Relaxed structures from a DFT study of the Σ27 (115)[1-10] symmetric tilt grain boundary in CsCl-type NiAl

They can include metastable forms and reference structures, such as a clean host or a free molecule. Learned potentials proposed many of the starting structures, and made any amorphous part.

One form of the boundary (44 Al and 44 Ni atoms), relaxed in r2SCAN:
88
Lattice="4.05 0 0 -2.025 10.5221 0 0 0 24.9196" pbc="T T T"
Al 3.037 3.051 0.134
Ni -1.012 9.288 0.467
Al 1.012 4.974 0.676
Ni 3.037 0.737 0.984
Al -1.012 6.931 1.225
Ni 1.012 2.646 1.576
Al 1.012 8.891 1.787
Ni 3.037 4.581 2.043
Al 1.012 0.339 2.398
Ni 1.012 6.521 2.583
Al 3.037 2.278 2.941
Ni -1.012 8.538 3.179
Al 1.012 4.201 3.474
Ni 1.012 10.443 3.714
Al -1.012 6.106 3.921
Ni 1.012 1.906 4.356
Al 1.012 8.129 4.467
Ni 3.037 3.87 4.874
Al -1.012 9.987 5.345
Ni 1.012 5.736 5.394
Al 3.037 1.46 5.605
Ni -1.012 7.625 5.657
Al 1.012 3.538 6.507
Ni 1.012 1.255 6.915
Al -1.012 5.501 6.859
Al 1.012 7.502 7.054
Ni 1.012 10.084 7.256
Ni -1.012 8.503 7.937
Ni 1.012 5.356 8.148
Al 3.037 1.929 8.2
Al 1.012 0.086 8.887
Ni 3.037 4.22 9.04
Ni 1.012 2.48 9.431
Al 1.012 8.698 9.355
Al -1.012 6.623 9.57
Ni 3.037 0.5 10.239
Al 1.012 4.728 10.412
Ni -1.012 8.929 10.657
Al 3.037 2.797 10.961
Ni 1.012 7.061 11.194
Al 1.012 0.858 11.53
Ni 3.037 5.187 11.734
Al 1.012 9.401 12.076
Ni 1.012 3.202 12.328
Al -1.012 7.471 12.594
Ni 3.037 1.234 12.927
Al 1.012 5.549 13.136
Ni -1.012 9.785 13.443
Al 3.037 3.591 13.684
Ni 1.012 7.876 14.035
Al 1.012 1.631 14.247
Ni -1.012 5.941 14.503
Al 1.012 10.183 14.857
Ni 1.012 4.001 15.043
Al -1.012 8.244 15.401
Ni 3.037 1.984 15.639
Al 1.012 6.321 15.934
Ni 1.012 0.079 16.174
Al 3.037 4.416 16.381
Ni 1.012 8.616 16.816
Al 1.012 2.393 16.926
Ni -1.012 6.653 17.334
Al 3.037 0.536 17.805
Ni 1.012 4.787 17.854
Ni 3.037 2.897 18.117
Al -1.012 9.062 18.065
Al 1.012 6.985 18.967
Al 3.037 5.022 19.319
Ni 1.012 9.267 19.375
Al 1.012 3.02 19.513
Ni 1.012 0.438 19.716
Ni 3.037 2.019 20.397
Ni 1.012 5.166 20.608
Al -1.012 8.593 20.66
Al 1.012 10.436 21.347
Ni -1.012 6.302 21.5
Al 1.012 1.824 21.815
Ni 1.012 8.043 21.891
Al 3.037 3.899 22.03
Ni -1.012 10.022 22.699
Al 1.012 5.794 22.871
Ni 3.037 1.593 23.117
Al -1.012 7.726 23.421
Ni 1.012 3.462 23.654
Al 1.012 9.665 23.99
Ni -1.012 5.335 24.193
Al 1.012 1.122 24.535
Ni 1.012 7.32 24.788

One form of the boundary (44 Al and 44 Ni atoms), relaxed in r2SCAN:
88
Lattice="4.05 0 0 -2.025 10.5221 0 0 0 24.9207" pbc="T T T"
Al 3.037 3.05 0.162
Ni -1.012 9.288 0.495
Al 1.012 4.973 0.704
Ni 3.037 0.736 1.012
Al -1.012 6.93 1.253
Ni 1.012 2.645 1.603
Al 1.012 8.89 1.815
Ni 3.037 4.58 2.071
Al 1.012 0.338 2.425
Ni 1.012 6.52 2.611
Al 3.037 2.277 2.969
Ni -1.012 8.537 3.207
Al 1.012 4.2 3.501
Ni 1.012 10.442 3.742
Al -1.012 6.105 3.949
Ni 1.012 1.904 4.384
Al 1.012 8.128 4.495
Ni 3.037 3.869 4.901
Ni 1.012 5.735 5.422
Al -1.012 9.986 5.374
Al 3.037 1.459 5.633
Ni -1.012 7.624 5.685
Al 1.012 3.536 6.532
Ni 1.012 1.255 6.943
Al -1.012 5.499 6.887
Al 1.012 7.501 7.083
Ni 1.012 10.085 7.285
Ni -1.012 8.504 7.965
Al 3.037 1.93 8.228
Ni 1.012 5.354 8.175
Al 1.012 0.087 8.916
Ni 3.037 4.221 9.069
Al 1.012 8.699 9.384
Ni 1.012 2.48 9.46
Al -1.012 6.624 9.597
Ni 3.037 0.501 10.267
Al 1.012 4.729 10.44
Ni -1.012 8.929 10.685
Al 3.037 2.797 10.99
Ni 1.012 7.062 11.222
Al 1.012 0.858 11.559
Ni 3.037 5.188 11.762
Al 1.012 9.402 12.104
Ni 1.012 3.203 12.356
Al -1.012 7.472 12.622
Ni 3.037 1.235 12.956
Al 1.012 5.549 13.164
Ni -1.012 9.786 13.472
Al 3.037 3.592 13.713
Ni 1.012 7.877 14.064
Al 1.012 1.632 14.276
Ni -1.012 5.942 14.531
Al 1.012 10.184 14.886
Ni 1.012 4.002 15.072
Al -1.012 8.245 15.429
Ni 3.037 1.985 15.667
Al 1.012 6.322 15.962
Ni 1.012 0.08 16.202
Al 3.037 4.417 16.41
Ni 1.012 8.618 16.844
Al 1.012 2.394 16.955
Ni -1.012 6.653 17.362
Al 3.037 0.537 17.834
Ni 1.012 4.787 17.882
Ni 3.037 2.898 18.146
Al -1.012 9.063 18.093
Al 1.012 6.986 18.993
Al 3.037 5.023 19.347
Ni 1.012 9.268 19.404
Al 1.012 3.021 19.543
Ni 1.012 0.438 19.745
Ni 3.037 2.018 20.426
Ni 1.012 5.168 20.635
Al -1.012 8.592 20.688
Al 1.012 10.435 21.376
Ni -1.012 6.302 21.529
Al 1.012 1.824 21.844
Ni 1.012 8.042 21.92
Al 3.037 3.898 22.058
Ni -1.012 10.021 22.728
Al 1.012 5.793 22.9
Ni 3.037 1.593 23.146
Al -1.012 7.725 23.45
Ni 1.012 3.461 23.683
Al 1.012 9.664 24.019
Ni -1.012 5.334 24.222
Al 1.012 1.121 24.564
Ni 1.012 7.319 24.817

One form of the boundary (42 Al and 42 Ni atoms), relaxed in r2SCAN:
84
Lattice="4.05 0 0 -2.025 10.5221 0 0 0 24.2619" pbc="T T T"
Al 2.025 3.881 0.07
Ni 2.025 10.157 0.399
Al 0 5.875 0.698
Ni 2.025 1.543 0.946
Al 2.025 7.804 1.222
Ni 0 3.505 1.423
Al 0 9.753 1.775
Ni 2.025 5.403 1.992
Al 0 1.212 2.373
Ni 0 7.501 2.656
Al 2.025 3.119 2.801
Ni 2.025 9.382 3.144
Al 0 4.92 3.438
Ni 2.025 0.665 3.716
Al 2.025 7.014 3.827
Ni 2.025 4.795 4.921
Al 0 8.915 5.029
Al 0 0.322 5.065
Ni 0 6.537 5.123
Al 2.025 2.479 5.255
Ni 2.025 0.488 6.419
Al 2.025 6.877 6.385
Al 0 4.605 6.6
Ni 2.025 9.341 7.004
Ni 2.025 3.147 7.38
Ni 0 7.459 7.531
Al 0 1.382 7.646
Ni 2.025 5.39 8.231
Al 0 9.722 8.382
Ni 0 3.54 8.798
Al 2.025 7.781 8.945
Ni 2.025 1.503 9.175
Al 0 5.866 9.469
Ni 2.025 10.173 9.712
Al 2.025 3.836 10.063
Ni 0 8.196 10.279
Al 0 1.922 10.597
Ni 2.025 6.213 10.889
Al 2.025 0.005 11.126
Ni 0 4.281 11.434
Al 2.025 8.593 11.658
Ni 2.025 2.326 12.019
Al 0 6.641 12.201
Ni 0 0.365 12.53
Al 2.025 4.647 12.829
Ni 0 8.979 13.077
Al 0 2.718 13.353
Ni 2.025 7.017 13.554
Al 2.025 0.77 13.906
Ni 0 5.119 14.123
Al 2.025 9.31 14.504
Ni 2.025 3.021 14.787
Al 0 7.403 14.932
Ni 0 1.14 15.275
Al 2.025 5.602 15.569
Ni 0 9.857 15.847
Al 0 3.508 15.958
Ni 0 5.728 17.052
Al 2.025 1.608 17.16
Al 2.025 10.2 17.196
Ni 2.025 3.985 17.254
Al 0 8.043 17.386
Al 0 3.646 18.516
Ni 0 10.034 18.55
Al 2.025 5.917 18.731
Ni 0 1.181 19.135
Ni 0 7.375 19.511
Ni 2.025 3.063 19.662
Al 2.025 9.14 19.777
Ni 0 5.132 20.362
Al 2.025 0.8 20.513
Ni 2.025 6.982 20.929
Al 0 2.741 21.076
Ni 0 9.019 21.306
Al 2.025 4.657 21.6
Ni 0 0.349 21.843
Al 0 6.686 22.194
Ni 2.025 2.326 22.41
Al 2.025 8.6 22.728
Ni 0 4.31 23.02
Al 0 10.517 23.257
Ni 2.025 6.241 23.565
Al 0 1.929 23.789
Ni 0 8.196 24.15

One form of the boundary (90 Al and 90 Ni atoms), relaxed in r2SCAN:
180
Lattice="8.0999 0 0 -2.025 10.5221 0 0 0 25.5896" pbc="T T T"
Ni 2.027 8.444 0.143
Ni 6.074 8.445 0.133
Al 0.001 4.167 0.437
Al 4.051 4.184 0.442
Ni -0.009 10.432 0.708
Ni 4.059 10.435 0.71
Al 6.077 6.096 0.943
Al 2.024 6.109 0.958
Ni 0 1.821 1.283
Ni 4.05 1.857 1.278
Al 0.006 8.056 1.509
Al 4.045 8.064 1.516
Ni 2.026 3.788 1.834
Ni 6.076 3.771 1.833
Al 2.025 10.027 2.039
Al 6.076 9.976 2.078
Ni 0.002 5.753 2.361
Ni 4.048 5.767 2.369
Al 2.037 1.481 2.69
Al 6.063 1.476 2.69
Ni 6.08 7.596 2.818
Ni 2.023 7.639 2.907
Al 0.003 3.398 3.197
Al 4.05 3.413 3.202
Ni 0.044 9.678 3.368
Ni 4.007 9.681 3.371
Al 2.02 5.333 3.72
Al 6.079 5.322 3.723
Ni 0.003 1.006 3.935
Ni 4.045 1.009 4.037
Al -0.097 7.402 4.359
Al 4.151 7.412 4.358
Ni 2.025 3.107 4.616
Ni 6.08 3.08 4.596
Ni 6.075 9.209 4.605
Al 2.026 9.248 4.679
Ni 4.032 5.014 5.147
Ni 0.017 4.987 5.164
Al 1.861 0.245 5.614
Al 6.238 0.257 5.614
Ni 2.024 6.771 5.588
Ni 6.077 6.61 5.703
Al 0.002 2.526 5.775
Al 4.054 2.604 5.792
Al 6.075 8.706 6.781
Ni 4.053 0.399 6.991
Ni 2.028 2.241 7.037
Ni 6.077 2.268 7.031
Al 2.038 4.619 6.967
Al -0.001 6.66 7.066
Al 4.051 6.667 7.065
Al 2.021 8.551 7.066
Al 6.065 4.665 7.219
Ni -0.001 0.526 7.393
Ni -0.036 9.239 8.021
Ni 4.084 9.231 8.021
Al 0.005 2.813 8.346
Al 4.049 2.727 8.354
Ni 2.026 6.622 8.402
Ni 6.073 6.979 8.443
Al 2.055 0.879 8.9
Al 6.043 0.878 8.885
Ni -0.031 5.137 9.035
Ni 4.076 5.119 9.019
Al 6.073 9.445 9.395
Al 2.026 9.521 9.425
Ni 2.035 3.299 9.537
Ni 6.067 3.304 9.536
Al 0.04 7.502 9.804
Al 4.009 7.495 9.804
Ni -0.006 1.256 10.253
Ni 4.055 1.29 10.343
Al 6.07 5.569 10.414
Al 2.025 5.545 10.473
Ni 0.003 9.824 10.776
Ni 4.045 9.83 10.776
Al -0.002 3.628 10.991
Al 4.052 3.643 11
Ni 2.025 7.876 11.286
Ni 6.074 7.863 11.252
Al 2.012 1.688 11.572
Al 6.088 1.694 11.576
Ni -0.007 5.98 11.824
Ni 4.054 5.983 11.829
Al 6.074 10.219 12.137
Al 2.025 10.213 12.158
Ni 6.075 4.039 12.348
Ni 2.025 4.015 12.36
Al -0.008 8.275 12.678
Al 4.056 8.275 12.68
Ni 0.001 2.077 12.928
Ni 4.048 2.078 12.938
Al 2.024 6.339 13.237
Al 6.073 6.355 13.232
Ni 2.016 0.087 13.504
Ni 6.084 0.09 13.502
Al -0.002 4.426 13.738
Al 4.051 4.413 13.753
Ni 2.025 8.665 14.073
Ni 6.075 8.701 14.078
Al 2.03 2.458 14.31
Al 6.069 2.466 14.304
Ni 4.049 6.734 14.629
Ni -0.001 6.751 14.628
Al 4.05 0.495 14.834
Al -0.001 0.546 14.872
Ni 2.027 4.755 15.164
Ni 6.073 4.769 15.156
Al 0.012 9.046 15.485
Al 4.038 9.041 15.485
Ni -0.005 2.927 15.612
Ni 4.052 2.883 15.702
Al 2.025 7.109 15.997
Al 6.072 7.124 15.992
Ni 2.068 0.841 16.166
Ni 6.031 0.845 16.163
Al -0.004 5.2 16.518
Al 4.055 5.189 16.514
Ni 6.072 9.516 16.73
Ni 2.03 9.513 16.831
Al 1.924 3.11 17.153
Al 6.172 3.121 17.153
Ni 0 1.313 17.4
Ni -0.005 7.442 17.391
Ni 4.05 7.415 17.41
Al 4.049 1.274 17.474
Ni 2.043 5.508 17.941
Ni 6.058 5.536 17.959
Ni 4.051 3.751 18.383
Al -0.163 10.265 18.408
Al 4.214 10.277 18.408
Ni -0.002 3.912 18.498
Al 2.021 7.918 18.587
Al 6.073 7.996 18.569
Al 0 1.817 19.576
Al 4.037 5.903 19.762
Ni -0.002 8.254 19.826
Ni 4.047 8.282 19.832
Ni 2.022 10.123 19.786
Al 4.054 1.972 19.861
Al 2.024 3.855 19.86
Al 6.076 3.862 19.861
Al 0.01 5.857 20.014
Ni 6.076 9.996 20.187
Ni 1.991 1.291 20.815
Ni 6.111 1.283 20.816
Al 6.07 7.709 21.14
Al 2.026 7.795 21.148
Ni 0.002 3.543 21.237
Ni 4.049 3.9 21.197
Al 0.032 9.644 21.68
Al 4.02 9.643 21.695
Ni 1.999 5.404 21.813
Ni 6.106 5.385 21.83
Al 4.049 1.001 22.22
Al 0.002 1.077 22.189
Ni 0.008 7.218 22.331
Ni 4.04 7.223 22.332
Al 2.066 3.027 22.599
Al 6.035 3.02 22.598
Ni 6.081 9.267 23.048
Ni 2.02 9.232 23.138
Al 0.005 4.953 23.209
Al 4.05 4.978 23.267
Ni 2.029 0.693 23.57
Ni 6.072 0.699 23.571
Al 2.023 6.879 23.795
Al 6.077 6.894 23.786
Ni 0 2.659 24.047
Ni 4.05 2.647 24.08
Al -0.013 8.829 24.371
Al 4.063 8.834 24.367
Ni 2.021 4.539 24.624
Ni 6.082 4.542 24.618
Al 0 0.303 24.932
Al 4.05 0.309 24.953
Ni 0 6.483 25.143
Ni 4.05 6.507 25.155
Al 2.019 2.247 25.475
Al 6.082 2.247 25.472

One form of the boundary (86 Al and 86 Ni atoms), relaxed in r2SCAN:
172
Lattice="8.0999 0 0 -2.025 10.5221 0 0 0 24.3874" pbc="T T T"
Al 3.035 2.531 0.112
Al 7.091 2.543 0.12
Ni 2.987 8.749 0.338
Ni -1.002 8.773 0.318
Al 1.01 4.482 0.717
Al 5.062 4.475 0.683
Ni 7.156 0.158 0.834
Ni 2.992 0.117 0.87
Al 3.035 6.374 1.167
Al -1.012 6.489 1.354
Ni 1.021 2.192 1.538
Ni 5.054 2.224 1.537
Al 5.033 8.397 1.589
Al 1.009 8.362 1.826
Ni 3.03 4.084 2.097
Ni 7.082 4.101 2.074
Al 3.044 10.296 2.27
Al -1.014 10.034 2.482
Ni 1.063 5.945 2.644
Ni 5.026 5.904 2.613
Al 3.031 1.683 2.708
Al 7.093 1.698 2.707
Ni 3.117 7.979 2.872
Ni 1.006 1.323 3.992
Ni 5.061 1.387 3.992
Al 1.061 3.718 3.992
Al 5.042 3.747 3.992
Al -0.973 5.598 3.992
Al 3.047 5.707 3.992
Al 5.66 7.774 3.992
Ni 0.009 7.872 3.992
Ni 1.154 10.042 3.992
Ni 4.922 10.024 3.992
Ni 3.117 7.979 5.112
Al 3.031 1.683 5.276
Al 7.093 1.698 5.276
Ni 1.063 5.945 5.34
Ni 5.026 5.904 5.371
Al -1.014 10.034 5.501
Al 3.044 10.296 5.713
Ni 3.03 4.084 5.886
Ni 7.082 4.101 5.91
Al 1.009 8.362 6.158
Ni 1.021 2.192 6.446
Ni 5.054 2.224 6.447
Al 5.033 8.397 6.395
Al -1.012 6.489 6.63
Al 3.035 6.374 6.817
Ni 2.992 0.117 7.114
Ni 7.156 0.158 7.15
Al 1.01 4.482 7.266
Al 5.062 4.475 7.301
Ni 2.987 8.749 7.646
Ni -1.002 8.773 7.666
Al 3.035 2.531 7.872
Al 7.091 2.543 7.864
Ni 0.961 6.807 8.1
Ni 5.113 6.77 8.168
Al 1.03 0.608 8.426
Al 5.06 0.594 8.401
Ni 3.036 4.87 8.726
Ni 7.095 4.899 8.665
Al 1.003 9.128 9.028
Al 5.054 9.124 9.038
Ni 5.066 2.923 9.192
Ni 1.011 2.952 9.203
Al 3.029 7.195 9.546
Al -1.006 7.195 9.57
Ni 3.048 0.974 9.836
Ni 7.091 0.969 9.807
Al 5.072 5.242 10.102
Al 1.002 5.28 10.075
Ni 3.027 9.548 10.341
Ni -1.016 9.553 10.37
Al 3.046 3.327 10.631
Al 7.081 3.327 10.607
Ni 1.009 7.599 10.985
Ni 5.064 7.57 10.974
Al 1.021 1.398 11.14
Al 5.072 1.394 11.149
Ni -1.02 5.624 11.512
Ni 3.039 5.653 11.452
Al 1.015 9.928 11.777
Al 5.045 9.914 11.751
Ni 0.962 3.752 12.009
Ni 5.114 3.715 12.077
Al -1.016 7.979 12.313
Al 3.04 7.991 12.306
Ni 7.077 1.749 12.511
Ni 3.088 1.774 12.531
Al 1.012 6.047 12.877
Al 5.065 6.04 12.911
Ni -1.081 10.364 13.028
Ni 3.083 10.405 13.064
Al 3.04 4.148 13.36
Al 7.087 4.033 13.548
Ni 1.021 8.299 13.73
Ni 5.054 8.33 13.731
Al 1.042 2.125 13.783
Al 5.066 2.16 14.02
Ni -1.007 6.422 14.268
Ni 3.045 6.438 14.291
Al 3.031 0.226 14.464
Al 7.089 0.488 14.676
Ni 1.049 4.618 14.806
Ni 5.012 4.577 14.837
Al -1.018 8.824 14.901
Al 3.044 8.84 14.902
Ni 2.958 2.543 15.066
Ni 1.153 0.498 16.186
Ni 4.921 0.48 16.186
Ni 6.066 2.65 16.186
Al 0.415 2.748 16.186
Al 3.028 4.815 16.186
Al 7.048 4.924 16.186
Al 1.032 6.775 16.186
Al 5.014 6.804 16.186
Ni 1.014 9.136 16.186
Ni 5.069 9.199 16.186
Ni 2.958 2.543 17.305
Ni 5.012 4.577 17.534
Al -1.018 8.824 17.47
Al 3.044 8.84 17.469
Ni 1.049 4.618 17.565
Al 7.089 0.488 17.695
Al 3.031 0.226 17.907
Ni -1.007 6.422 18.103
Ni 3.045 6.438 18.08
Al 5.066 2.16 18.351
Al 1.042 2.125 18.588
Ni 1.021 8.299 18.641
Ni 5.054 8.33 18.64
Al 7.087 4.033 18.824
Al 3.04 4.148 19.011
Ni -1.081 10.364 19.343
Ni 3.083 10.405 19.307
Al 1.012 6.047 19.495
Al 5.065 6.04 19.46
Ni 3.088 1.774 19.84
Ni 7.077 1.749 19.86
Al -1.016 7.979 20.058
Al 3.04 7.991 20.065
Ni 5.114 3.715 20.294
Ni 0.962 3.752 20.362
Al 1.015 9.928 20.594
Al 5.045 9.914 20.62
Ni -1.02 5.624 20.859
Ni 3.039 5.653 20.919
Al 1.021 1.398 21.231
Al 5.072 1.394 21.222
Ni 1.009 7.599 21.386
Ni 5.064 7.57 21.397
Al 3.046 3.327 21.74
Al 7.081 3.327 21.764
Ni 3.027 9.548 22.03
Ni -1.016 9.553 22.001
Al 5.072 5.242 22.269
Al 1.002 5.28 22.296
Ni 3.048 0.974 22.535
Ni 7.091 0.969 22.564
Al -1.006 7.195 22.801
Al 3.029 7.195 22.825
Ni 5.066 2.923 23.179
Ni 1.011 2.952 23.168
Al 1.003 9.128 23.343
Al 5.054 9.124 23.333
Ni 3.036 4.87 23.645
Ni 7.095 4.899 23.706
Al 1.03 0.608 23.945
Al 5.06 0.594 23.97
Ni 5.113 6.77 24.203
Ni 0.961 6.807 24.271

The cleaved cell (44 Al and 44 Ni atoms), relaxed in r2SCAN:
88
Lattice="4.05 0 0 -2.025 10.5221 0 0 0 37.9196" pbc="T T F"
Al 1.012 7.938 6.966
Ni 1.012 1.471 7.318
Al -1.013 5.922 7.476
Ni 1.012 10.149 7.817
Al 1.012 3.847 7.925
Ni -1.013 8.252 8.182
Al 3.037 2.006 8.412
Ni 1.012 6.215 8.692
Al -1.013 10.52 9.099
Ni 3.037 4.331 9.321
Al 1.012 8.595 9.654
Ni 1.012 2.373 9.917
Al -1.013 6.683 10.158
Ni 3.037 0.447 10.472
Al 1.012 4.736 10.693
Ni -1.013 8.996 11.033
Al 3.037 2.775 11.254
Ni 1.012 7.072 11.581
Al 1.012 0.817 11.84
Ni 3.037 5.119 12.081
Al 1.012 9.399 12.397
Ni 1.012 3.17 12.62
Al -1.013 7.453 12.938
Ni 3.037 1.205 13.222
Al 1.012 5.503 13.458
Ni -1.013 9.774 13.782
Al 3.037 3.543 14.006
Ni 1.012 7.837 14.349
Al 1.012 1.608 14.557
Ni -1.013 5.892 14.82
Al 1.012 10.155 15.172
Ni 1.012 3.965 15.356
Al -1.013 8.201 15.719
Ni 3.037 1.954 15.961
Al 1.012 6.279 16.257
Ni 1.012 0.04 16.471
Al 3.037 4.377 16.706
Ni 1.012 8.572 17.118
Al 1.012 2.356 17.24
Ni -1.013 6.615 17.668
Al 3.037 0.498 18.1
Ni 1.012 4.753 18.179
Ni 3.037 2.857 18.442
Al -1.013 9.032 18.37
Al 1.012 6.946 19.309
Al 3.037 4.981 19.64
Ni 1.012 9.236 19.673
Al 1.012 2.983 19.824
Ni 1.012 0.414 20.024
Ni 3.037 2.001 20.729
Ni 1.012 5.114 20.939
Al -1.013 8.566 20.959
Al 1.012 10.407 21.642
Ni -1.013 6.28 21.799
Al 1.012 1.803 22.124
Ni 1.012 8.014 22.191
Al 3.037 3.882 22.352
Ni -1.013 9.995 22.998
Al 1.012 5.782 23.188
Ni 3.037 1.562 23.426
Al -1.013 7.698 23.722
Ni 1.012 3.448 23.956
Al 1.012 9.634 24.283
Ni -1.013 5.326 24.514
Al 1.012 1.103 24.829
Ni 1.012 7.31 25.112
Al 3.037 3.046 25.348
Ni -1.013 9.262 25.658
Al 1.012 4.97 25.911
Ni 3.037 0.722 26.166
Al -1.013 6.914 26.461
Ni 1.012 2.655 26.755
Al 1.012 8.883 27.031
Ni 3.037 4.578 27.273
Al 1.012 0.318 27.584
Ni 1.012 6.533 27.806
Al 3.037 2.251 28.108
Ni -1.013 8.492 28.363
Al 1.012 4.17 28.735
Ni 1.012 10.428 28.947
Al -1.013 6.091 29.221
Ni 1.012 1.827 29.575
Al 1.012 8.103 29.851
Ni 3.037 3.758 29.973
Al -1.013 9.98 30.362
Ni 1.012 5.793 30.497
Al 3.037 1.506 30.765
Ni -1.013 7.606 30.954

The cleaved cell (44 Al and 44 Ni atoms), relaxed in r2SCAN:
88
Lattice="4.05 0 0 -2.025 10.5221 0 0 0 37.9196" pbc="T T F"
Al 3.037 2.103 6.858
Ni 1.012 6.172 7.184
Al 1.012 0.095 7.358
Ni 3.037 4.317 7.704
Al 1.012 8.553 7.803
Ni 1.012 2.42 8.08
Al -1.013 6.704 8.287
Ni 3.037 0.394 8.596
Al 1.012 4.7 8.969
Ni -1.013 9.027 9.201
Al 3.037 2.761 9.546
Ni 1.012 7.081 9.787
Al 1.012 0.849 10.057
Ni 3.037 5.152 10.336
Al 1.012 9.428 10.593
Ni 1.012 3.176 10.902
Al -1.013 7.489 11.13
Ni 3.037 1.231 11.502
Al 1.012 5.533 11.694
Ni -1.013 9.802 11.998
Al 3.037 3.571 12.257
Ni 1.012 7.87 12.549
Al 1.012 1.622 12.807
Ni -1.013 5.931 13.043
Al 1.012 10.169 13.399
Ni 1.012 3.987 13.607
Al -1.013 8.231 13.931
Ni 3.037 1.966 14.209
Al 1.012 6.318 14.471
Ni 1.012 0.055 14.71
Al 3.037 4.407 14.933
Ni 1.012 8.614 15.349
Al 1.012 2.37 15.49
Ni -1.013 6.645 15.867
Al 3.037 0.522 16.357
Ni 1.012 4.767 16.39
Al -1.013 9.046 16.61
Ni 3.037 2.886 16.671
Al 1.012 6.98 17.472
Al 3.037 5.026 17.852
Ni 1.012 9.255 17.921
Al 1.012 3.016 18.07
Ni 1.012 0.418 18.278
Ni 3.037 1.999 18.943
Ni 1.012 5.173 19.137
Al -1.013 8.563 19.2
Al 1.012 10.418 19.893
Ni -1.013 6.28 20.044
Al 1.012 1.813 20.366
Ni 1.012 8.025 20.456
Al 3.037 3.882 20.57
Ni -1.013 10.006 21.23
Al 1.012 5.767 21.411
Ni 3.037 1.588 21.661
Al -1.013 7.708 21.951
Ni 1.012 3.444 22.213
Al 1.012 9.66 22.524
Ni -1.013 5.314 22.74
Al 1.012 1.11 23.075
Ni 1.012 7.316 23.318
Al 3.037 3.042 23.606
Ni -1.013 9.271 23.886
Al 1.012 4.968 24.144
Ni 3.037 0.721 24.446
Al -1.013 6.916 24.668
Ni 1.012 2.652 25.029
Al 1.012 8.896 25.253
Ni 3.037 4.593 25.532
Al 1.012 0.306 25.814
Ni 1.012 6.554 26.006
Al 3.037 2.269 26.392
Ni -1.013 8.466 26.593
Al 1.012 4.242 26.949
Ni 1.012 10.462 27.198
Al -1.013 6.141 27.428
Ni 1.012 1.874 27.728
Al 1.012 8.083 27.978
Ni 3.037 3.838 28.307
Al -1.013 9.988 28.529
Ni 1.012 5.756 29.021
Al 3.037 1.555 29.215
Ni -1.013 7.607 29.309
Al 1.012 3.361 29.716
Ni 1.012 9.795 29.864
Al -1.013 5.389 30.175
Ni 1.012 0.932 30.313
Al 1.012 7.602 30.745
Ni -1.013 9.146 31.062
